Relaxed crystal structures

Sr3LaGe4O12 (Im-3m), relaxed in r2SCAN+rVV10:
{"group": "Im-3m", "cell": {"a": 7.696}, "sites": [["La", "2a", 0, 0, 0], ["Sr", "6b", 0, 0.5, 0.5], ["Ge", "8c", 0.25, 0.25, 0.25], ["O", "24h", 0, 0.2469, 0.2469]]}

Sr3LaGe4O12 (Im-3m), relaxed in r2SCAN:
{"group": "Im-3m", "cell": {"a": 7.718}, "sites": [["La", "2a", 0, 0, 0], ["Sr", "6b", 0, 0.5, 0.5], ["Ge", "8c", 0.25, 0.25, 0.25], ["O", "24h", 0, 0.2468, 0.2468]]}

Ge2SbO6 (P42/mnm), relaxed in r2SCAN+rVV10:
{"group": "P4_2/mnm", "cell": {"a": 4.58, "c": 9.106}, "sites": [["Sb", "2a", 0, 0, 0], ["Ge", "4e", 0, 0, 0.3327], ["O", "4f", 0.3196, 0.3196, 0], ["O", "8j", 0.2979, 0.2979, 0.3214]]}

Sr2LaGe3O9 (P-3m1), relaxed in r2SCAN+rVV10:
{"group": "P-3m1", "cell": {"a": 5.466, "c": 6.692}, "sites": [["La", "1a", 0, 0, 0], ["Sr", "2d", "1/3", "2/3", 0.665], ["Ge", "1b", 0, 0, 0.5], ["Ge", "2d", "1/3", "2/3", 0.1694], ["O", "3e", 0.5, 0, 0], ["O", "6i", 0.1642, 0.3284, 0.3279]]}

In3GeO6 (Ia-3), relaxed in r2SCAN+rVV10:
{"group": "Ia-3", "cell": {"a": 9.98}, "sites": [["Ge", "8b", 0.25, 0.25, 0.25], ["In", "24d", 0.4655, 0, 0.25], ["O", "48e", 0.3773, 0.1677, 0.3771]]}

In2Ge2O6F (Fd-3m), relaxed in r2SCAN+rVV10:
{"group": "Fd-3m", "origin": 2, "cell": {"a": 9.88}, "sites": [["In", "16d", 0.5, 0.5, 0.5], ["Ge", "16c", 0, 0, 0], ["O", "48f", 0.3282, 0.125, 0.125], ["F", "8b", 0.375, 0.375, 0.375]]}

Sr3NdGe4O12 (Im-3m), relaxed in r2SCAN+rVV10:
{"group": "Im-3m", "cell": {"a": 7.676}, "sites": [["Nd", "2a", 0, 0, 0], ["Sr", "6b", 0, 0.5, 0.5], ["Ge", "8c", 0.25, 0.25, 0.25], ["O", "24h", 0, 0.2456, 0.2456]]}

Sr3NdGe4O12 (P4/mmm), relaxed in r2SCAN+rVV10:
{"group": "P4/mmm", "cell": {"a": 7.679, "c": 3.836}, "sites": [["Nd", "1a", 0, 0, 0], ["Sr", "1c", 0.5, 0.5, 0], ["Sr", "2f", 0, 0.5, 0], ["Ge", "4k", 0.2512, 0.2512, 0.5], ["O", "4j", 0.2431, 0.2431, 0], ["O", "4m", 0.2399, 0, 0.5], ["O", "4o", 0.2481, 0.5, 0.5]]}

Sr3NdGe4O12 (Ia-3), relaxed in r2SCAN+rVV10:
{"group": "Ia-3", "cell": {"a": 13}, "sites": [["Nd", "8a", 0, 0, 0], ["Ge", "8b", 0.25, 0.25, 0.25], ["Sr", "24d", 0.1239, 0, 0.25], ["Ge", "24d", 0.3685, 0, 0.25], ["O", "48e", 0.9557, 0.0569, 0.1629], ["O", "48e", 0.298, 0.2168, 0.4025]]}

Sr3NdGe4O12 (P4/mmm), relaxed in r2SCAN+rVV10:
{"group": "P4/mmm", "cell": {"a": 3.833, "c": 15.453}, "sites": [["Nd", "1a", 0, 0, 0], ["Sr", "2g", 0, 0, 0.2551], ["Sr", "1b", 0, 0, 0.5], ["Ge", "2h", 0.5, 0.5, 0.1265], ["Ge", "2h", 0.5, 0.5, 0.3767], ["O", "1c", 0.5, 0.5, 0], ["O", "2h", 0.5, 0.5, 0.2459], ["O", "1d", 0.5, 0.5, 0.5], ["O", "4i", 0, 0.5, 0.1156], ["O", "4i", 0, 0.5, 0.373]]}
